Relaxed structures: Ag(111) on NbN(001) (rock salt structure)

The metal film is strained to fit the substrate, and the learned potential PET-MAD placed it. DFT then relaxed the substrate's upper half and the film's two nearest planes, with the rest of the film rigid.

The substrate's slab alone (44 N and 44 Nb atoms), relaxed in r2SCAN+rVV10:
88
Lattice="3.1134 9.3404 0 -9.3404 6.2269 0 0 0 27.9423" pbc="T T F"
N -1.573 1.564 5.5
N -4.687 4.677 5.5
N -1.573 4.677 5.5
N 1.54 4.677 5.5
N -7.8 7.791 5.5
N -4.687 7.791 5.5
N -1.573 7.791 5.5
N 1.54 7.791 5.5
N -4.687 10.904 5.5
N -1.573 10.904 5.5
N -4.687 14.018 5.5
Nb -3.132 3.12 5.794
Nb -0.018 3.12 5.794
Nb -6.245 6.233 5.794
Nb -3.132 6.233 5.794
Nb -0.018 6.233 5.794
Nb -6.245 9.347 5.794
Nb -3.132 9.347 5.794
Nb -0.018 9.347 5.794
Nb 3.095 9.347 5.794
Nb -6.245 12.46 5.794
Nb -3.132 12.46 5.794
N 0 0 7.846
Nb -1.557 1.557 7.847
N -3.113 3.114 7.846
N 0 3.114 7.846
Nb -4.67 4.67 7.847
Nb -1.557 4.67 7.847
Nb 1.557 4.67 7.847
N -6.227 6.227 7.846
N -3.113 6.227 7.846
N 0 6.227 7.846
Nb -7.784 7.784 7.847
Nb -4.67 7.784 7.847
Nb -1.557 7.784 7.847
Nb 1.557 7.784 7.847
N -6.227 9.34 7.846
N -3.113 9.34 7.846
N 0 9.34 7.846
Nb -4.67 10.897 7.847
Nb -1.557 10.897 7.847
N -6.227 12.454 7.846
N -3.113 12.454 7.846
Nb -4.67 14.011 7.847
N -1.697 1.583 10.044
N -1.547 4.597 10.048
N 1.39 4.622 10.032
N -4.599 4.859 10.034
N 1.614 7.744 10.049
N -1.567 7.916 10.039
N -4.551 11.019 10.041
Nb -3.243 3.175 10.144
N -7.679 7.829 10.054
N -4.71 7.766 10.074
N -1.558 10.85 10.075
Nb -6.279 12.284 10.125
N -4.774 13.962 10.059
Nb -0.024 0.095 10.164
Nb -0.028 2.958 10.177
Nb -6.293 6.157 10.186
Nb -2.984 6.296 10.168
Nb -0.092 6.265 10.179
Nb 0.051 9.281 10.217
Nb -3.187 9.364 10.221
Nb -6.19 9.489 10.155
Nb -3.003 12.576 10.17
Nb -1.511 1.546 12.143
Nb -4.718 4.625 12.136
Nb -1.504 4.717 12.136
Nb 1.528 4.69 12.122
Nb -7.789 7.741 12.146
Nb 1.507 7.797 12.139
Nb -4.624 10.804 12.14
Nb -4.616 14.069 12.139
Nb -4.662 7.832 12.151
Nb -1.523 7.775 12.16
Nb -1.62 10.893 12.158
N -6.207 12.457 12.29
N -3.106 3.114 12.359
N 0.002 3.101 12.427
N -3.128 6.214 12.379
N -6.271 9.34 12.425
N 0.017 6.246 12.519
N -6.182 6.255 12.46
N -3.078 9.291 12.522
N -0.011 9.386 12.464
N -3.17 12.442 12.452
N -6.238 15.522 12.47

The substrate's slab alone (44 N and 44 Nb atoms), relaxed in r2SCAN+rVV10:
88
Lattice="3.1134 9.3404 0 -9.3404 6.2269 0 0 0 27.9423" pbc="T T F"
N -1.573 1.564 5.5
N -4.687 4.677 5.5
N -1.573 4.677 5.5
N 1.54 4.677 5.5
N -7.8 7.791 5.5
N -4.687 7.791 5.5
N -1.573 7.791 5.5
N 1.54 7.791 5.5
N -4.687 10.904 5.5
N -1.573 10.904 5.5
N -4.687 14.018 5.5
Nb -3.132 3.12 5.794
Nb -0.018 3.12 5.794
Nb -6.245 6.233 5.794
Nb -3.132 6.233 5.794
Nb -0.018 6.233 5.794
Nb -6.245 9.347 5.794
Nb -3.132 9.347 5.794
Nb -0.018 9.347 5.794
Nb 3.095 9.347 5.794
Nb -6.245 12.46 5.794
Nb -3.132 12.46 5.794
N 0 0 7.846
Nb -1.557 1.557 7.847
N -3.113 3.114 7.846
N 0 3.114 7.846
Nb -4.67 4.67 7.847
Nb -1.557 4.67 7.847
Nb 1.557 4.67 7.847
N -6.227 6.227 7.846
N -3.113 6.227 7.846
N 0 6.227 7.846
Nb -7.784 7.784 7.847
Nb -4.67 7.784 7.847
Nb -1.557 7.784 7.847
Nb 1.557 7.784 7.847
N -6.227 9.34 7.846
N -3.113 9.34 7.846
N 0 9.34 7.846
Nb -4.67 10.897 7.847
Nb -1.557 10.897 7.847
N -6.227 12.454 7.846
N -3.113 12.454 7.846
Nb -4.67 14.011 7.847
N -1.575 1.571 10.051
N -4.689 4.684 10.051
N -1.575 4.684 10.051
N 1.538 4.684 10.051
N -7.802 7.798 10.051
N -4.689 7.798 10.051
N -1.575 7.798 10.051
N 1.538 7.798 10.051
N -4.689 10.911 10.051
N -1.575 10.911 10.051
N -4.689 14.025 10.051
Nb -0.019 0.012 10.192
Nb -3.133 3.126 10.192
Nb -0.019 3.126 10.192
Nb -6.246 6.239 10.192
Nb -3.133 6.239 10.192
Nb -0.019 6.239 10.192
Nb -6.246 9.353 10.192
Nb -3.133 9.353 10.192
Nb -0.019 9.352 10.192
Nb -6.246 12.466 10.192
Nb -3.133 12.466 10.192
Nb -1.56 1.55 12.156
Nb -4.673 4.664 12.156
Nb -1.56 4.664 12.156
Nb 1.554 4.664 12.156
Nb -7.787 7.777 12.156
Nb -4.673 7.777 12.156
Nb -1.56 7.777 12.156
Nb 1.553 7.777 12.156
Nb -4.673 10.89 12.156
Nb -1.56 10.89 12.156
Nb -4.673 14.004 12.156
N -3.116 3.109 12.474
N -0.003 3.109 12.474
N -6.229 6.223 12.474
N -3.116 6.223 12.474
N -0.003 6.223 12.474
N -6.23 9.336 12.474
N -3.116 9.336 12.474
N -0.003 9.336 12.474
N 3.111 9.336 12.474
N -6.23 12.45 12.474
N -3.116 12.45 12.474

The strained film alone (64 Ag atoms), relaxed in r2SCAN+rVV10:
64
Lattice="3.1134 9.3404 0 -9.3404 6.2269 0 0 0 27.9423" pbc="T T F"
Ag -1.501 3.322 14.555
Ag 1.029 4.489 14.555
Ag -3.836 4.878 14.555
Ag -1.306 6.046 14.555
Ag -6.171 6.435 14.555
Ag 1.223 7.213 14.555
Ag -3.641 7.603 14.555
Ag -8.506 7.992 14.555
Ag -1.112 8.77 14.555
Ag -5.976 9.159 14.555
Ag 1.418 9.938 14.555
Ag -3.447 10.327 14.555
Ag -0.917 11.495 14.555
Ag -5.782 11.884 14.555
Ag -3.252 13.051 14.555
Ag -5.587 14.608 14.555
Ag -0.753 1.902 16.986
Ag -3.088 3.459 16.986
Ag -0.558 4.626 16.986
Ag -5.423 5.016 16.986
Ag -2.893 6.183 16.986
Ag -7.758 6.572 16.986
Ag -0.364 7.351 16.986
Ag -5.228 7.74 16.986
Ag 2.166 8.518 16.986
Ag -2.699 8.907 16.986
Ag -7.564 9.296 16.986
Ag -0.169 10.075 16.986
Ag -5.034 10.464 16.986
Ag -2.504 11.632 16.986
Ag -7.369 12.021 16.986
Ag -4.839 13.188 16.986
Ag -0.027 0.486 19.397
Ag -2.362 2.042 19.397
Ag 0.168 3.21 19.397
Ag -4.697 3.599 19.397
Ag -2.167 4.767 19.397
Ag -7.032 5.156 19.397
Ag 0.362 5.934 19.397
Ag -4.502 6.323 19.397
Ag -1.973 7.491 19.397
Ag -6.837 7.88 19.397
Ag 0.557 8.658 19.397
Ag -4.308 9.048 19.397
Ag -1.778 10.215 19.397
Ag -6.643 10.604 19.397
Ag -4.113 11.772 19.397
Ag -6.448 13.329 19.397
Ag -1.454 3.34 21.75
Ag 1.076 4.507 21.75
Ag -3.789 4.896 21.75
Ag -1.259 6.064 21.75
Ag -6.124 6.453 21.75
Ag 1.27 7.231 21.75
Ag -3.594 7.621 21.75
Ag -8.459 8.01 21.75
Ag -1.065 8.788 21.75
Ag -5.929 9.177 21.75
Ag 1.465 9.956 21.75
Ag -3.4 10.345 21.75
Ag -0.87 11.512 21.75
Ag -5.735 11.902 21.75
Ag -3.205 13.069 21.75
Ag -5.54 14.626 21.75
